Relaxed structures: P4/nmm ThOSe(001) on P-3m1 La2O2S(01-11)

4 cells of ThOSe(001) on 2 of La2O2S(01-11), with [100] along [2-1-10]; the film is strained by +0.3% and −3.7% in the plane and +2.1% along its normal. The learned potential PET-MAD placed the film on the substrate, for up to three pairs of terminations. DFT then relaxed up to 6 Å on each side of the interface, with the rest of the substrate held and the rest of the film rigid, and the same atoms of each slab alone.

The interface (24 La, 56 O, 12 S, 32 Se and 32 Th atoms), relaxed in r2SCAN+rVV10:
156
Lattice="4.0424 0 0 0 15.5305 0 0 0 60.48" pbc="T T F"
O 4.039 3.503 7.171
O 2.018 11.268 7.171
La 2.016 2.421 7.704
La 4.037 10.186 7.704
S 4.04 0.064 7.754
S 2.019 7.83 7.754
La 4.04 5.593 8.121
La 2.019 13.358 8.121
O 2.02 4.558 8.871
O 4.042 12.323 8.871
O 2.019 1.907 10.043
O 4.041 9.672 10.043
La 4.04 0.809 10.773
La 2.018 8.575 10.773
S 4.04 6.313 10.982
S 2.019 14.078 10.982
La 2.02 4.046 11.17
La 4.041 11.811 11.17
O 0 2.962 11.881
O 2.021 10.727 11.881
O 0 0.321 13.162
O 2.021 8.086 13.162
La 0 6.994 13.918
La 2.021 14.759 13.918
S 2.021 4.735 14.084
S 0 12.5 14.084
La 0 2.476 14.25
La 2.021 10.241 14.25
O 2.021 1.384 15.006
O 0 9.149 15.006
O 0 6.508 16.287
O 2.021 14.273 16.287
La 2.021 5.415 17.042
La 0 13.181 17.042
S 0 3.157 17.209
S 2.021 10.922 17.209
La 2.021 0.898 17.375
La 0 8.663 17.375
O 2.021 7.571 18.131
O 0 15.336 18.131
O 2.063 4.922 19.429
O 4.021 12.683 19.387
La 1.997 11.583 20.124
La 0.057 3.83 20.202
S 4.037 9.315 20.33
S 2.059 1.614 20.426
La 2.057 7.077 20.515
La 4.022 14.842 20.511
O 1.992 13.74 21.198
O 0.044 5.956 21.284
O 1.918 11.024 22.44
O 0.196 3.401 22.679
La 3.977 10.053 23.247
S 3.985 0.039 23.41
La 2.184 2.237 23.427
S 2.152 7.664 23.468
La 1.899 13.222 23.54
La 0.115 5.55 23.661
O 3.872 12.177 24.053
O 2.619 4.3 25.023
Se 0.813 2.109 26.256
Se 0.946 10.084 26.325
Se 0.781 6.359 26.46
Se 0.989 13.922 26.462
Th 2.78 4.236 27.285
Th 2.913 0.333 27.731
Th 2.877 8.159 27.743
Th 2.965 12.005 27.731
O 2.887 2.286 28.906
O 0.868 4.219 28.877
O 0.892 0.349 29.025
O 2.856 6.198 28.954
O 0.87 8.17 29.037
O 2.919 10.088 29.026
O 0.913 11.991 29.05
O 2.949 13.929 29.049
Th 0.862 6.124 30.249
Th 0.878 2.358 30.263
Th 0.893 10.058 30.432
Th 0.903 13.957 30.413
Se 2.91 0.36 31.594
Se 2.91 4.242 31.594
Se 2.91 8.125 31.594
Se 2.91 12.008 31.594
Se 0.889 2.301 33.566
Se 0.889 6.184 33.566
Se 0.889 10.066 33.566
Se 0.889 13.949 33.566
Th 2.91 0.359 34.817
Th 2.91 4.242 34.817
Th 2.91 8.125 34.817
Th 2.91 12.007 34.817
O 0.889 0.359 36.177
O 2.91 2.301 36.17
O 0.889 4.242 36.177
O 2.91 6.184 36.17
O 0.889 8.125 36.177
O 2.91 10.066 36.17
O 0.889 12.007 36.177
O 2.91 13.949 36.17
Th 0.889 2.301 37.529
Th 0.889 6.184 37.529
Th 0.889 10.066 37.529
Th 0.889 13.949 37.529
Se 2.91 0.36 38.78
Se 2.91 4.242 38.78
Se 2.91 8.125 38.78
Se 2.91 12.008 38.78
Se 0.889 2.301 40.752
Se 0.889 6.184 40.752
Se 0.889 10.066 40.752
Se 0.889 13.949 40.752
Th 2.91 0.359 42.002
Th 2.91 4.242 42.002
Th 2.91 8.125 42.002
Th 2.91 12.007 42.002
O 0.889 0.359 43.362
O 2.91 2.301 43.356
O 0.889 4.242 43.362
O 2.91 6.184 43.356
O 0.889 8.125 43.362
O 2.91 10.066 43.356
O 0.889 12.007 43.362
O 2.91 13.949 43.356
Th 0.889 2.301 44.715
Th 0.889 6.184 44.715
Th 0.889 10.066 44.715
Th 0.889 13.949 44.715
Se 2.91 0.36 45.966
Se 2.91 4.242 45.966
Se 2.91 8.125 45.966
Se 2.91 12.008 45.966
Se 0.889 2.301 47.937
Se 0.889 6.184 47.937
Se 0.889 10.066 47.937
Se 0.889 13.949 47.937
Th 2.911 0.361 49.166
Th 2.911 4.243 49.166
Th 2.911 8.126 49.166
Th 2.911 12.009 49.166
O 0.894 0.359 50.527
O 2.915 2.301 50.517
O 0.894 4.241 50.527
O 2.915 6.184 50.517
O 0.894 8.124 50.527
O 2.915 10.066 50.517
O 0.894 12.007 50.527
O 2.915 13.949 50.517
Th 0.891 2.299 51.848
Th 0.891 6.182 51.848
Th 0.891 10.064 51.848
Th 0.891 13.947 51.848
Se 2.91 0.361 53.161
Se 2.91 4.244 53.161
Se 2.91 8.126 53.161
Se 2.91 12.009 53.161

The strained slab of P4/nmm ThOSe(001) alone (32 O, 32 Se and 32 Th atoms), relaxed in r2SCAN+rVV10:
96
Lattice="4.0424 0 0 0 15.5305 0 0 0 40.32" pbc="T T F"
Se 0.979 2.296 6.701
Se 0.979 6.178 6.701
Se 0.979 10.061 6.701
Se 0.979 13.944 6.701
Th 3 0.354 8.034
Th 3 4.237 8.034
Th 3 8.12 8.034
Th 3 12.002 8.034
O 0.98 0.356 9.395
O 3.001 2.296 9.378
O 0.98 4.238 9.395
O 3.001 6.178 9.378
O 0.98 8.121 9.395
O 3.001 10.061 9.378
O 0.98 12.004 9.395
O 3.001 13.943 9.378
Th 0.98 2.297 10.735
Th 0.98 6.179 10.735
Th 0.98 10.062 10.735
Th 0.98 13.945 10.735
Se 3.001 0.355 11.988
Se 3.001 4.238 11.988
Se 3.001 8.121 11.988
Se 3.001 12.003 11.988
Se 0.98 2.297 13.96
Se 0.98 6.179 13.96
Se 0.98 10.062 13.96
Se 0.98 13.945 13.96
Th 3.001 0.355 15.211
Th 3.001 4.238 15.211
Th 3.001 8.121 15.211
Th 3.001 12.003 15.211
O 0.98 0.355 16.571
O 3.001 2.297 16.564
O 0.98 4.238 16.571
O 3.001 6.179 16.564
O 0.98 8.121 16.571
O 3.001 10.062 16.564
O 0.98 12.003 16.571
O 3.001 13.945 16.564
Th 0.98 2.297 17.923
Th 0.98 6.179 17.923
Th 0.98 10.062 17.923
Th 0.98 13.945 17.923
Se 3.001 0.355 19.174
Se 3.001 4.238 19.174
Se 3.001 8.121 19.174
Se 3.001 12.003 19.174
Se 0.98 2.297 21.145
Se 0.98 6.179 21.145
Se 0.98 10.062 21.145
Se 0.98 13.945 21.145
Th 3.001 0.355 22.396
Th 3.001 4.238 22.396
Th 3.001 8.121 22.396
Th 3.001 12.003 22.396
O 3.001 2.297 23.75
O 3.001 6.179 23.75
O 3.001 10.062 23.75
O 3.001 13.945 23.75
O 0.98 0.355 23.756
O 0.98 4.238 23.756
O 0.98 8.121 23.756
O 0.98 12.003 23.756
Th 0.98 2.297 25.109
Th 0.98 6.179 25.109
Th 0.98 10.062 25.109
Th 0.98 13.945 25.109
Se 3.001 0.355 26.36
Se 3.001 4.238 26.36
Se 3.001 8.121 26.36
Se 3.001 12.003 26.36
Se 0.98 2.297 28.331
Se 0.98 6.179 28.331
Se 0.98 10.062 28.331
Se 0.98 13.945 28.331
Th 3.001 0.357 29.56
Th 3.001 4.239 29.56
Th 3.001 8.122 29.56
Th 3.001 12.004 29.56
O 0.985 0.354 30.921
O 3.006 2.297 30.911
O 0.985 4.237 30.921
O 3.006 6.18 30.911
O 0.985 8.12 30.921
O 3.006 10.062 30.911
O 0.985 12.002 30.921
O 3.006 13.945 30.911
Th 0.981 2.295 32.242
Th 0.981 6.178 32.242
Th 0.981 10.06 32.242
Th 0.981 13.943 32.242
Se 3.001 0.357 33.555
Se 3.001 4.24 33.555
Se 3.001 8.122 33.555
Se 3.001 12.005 33.555
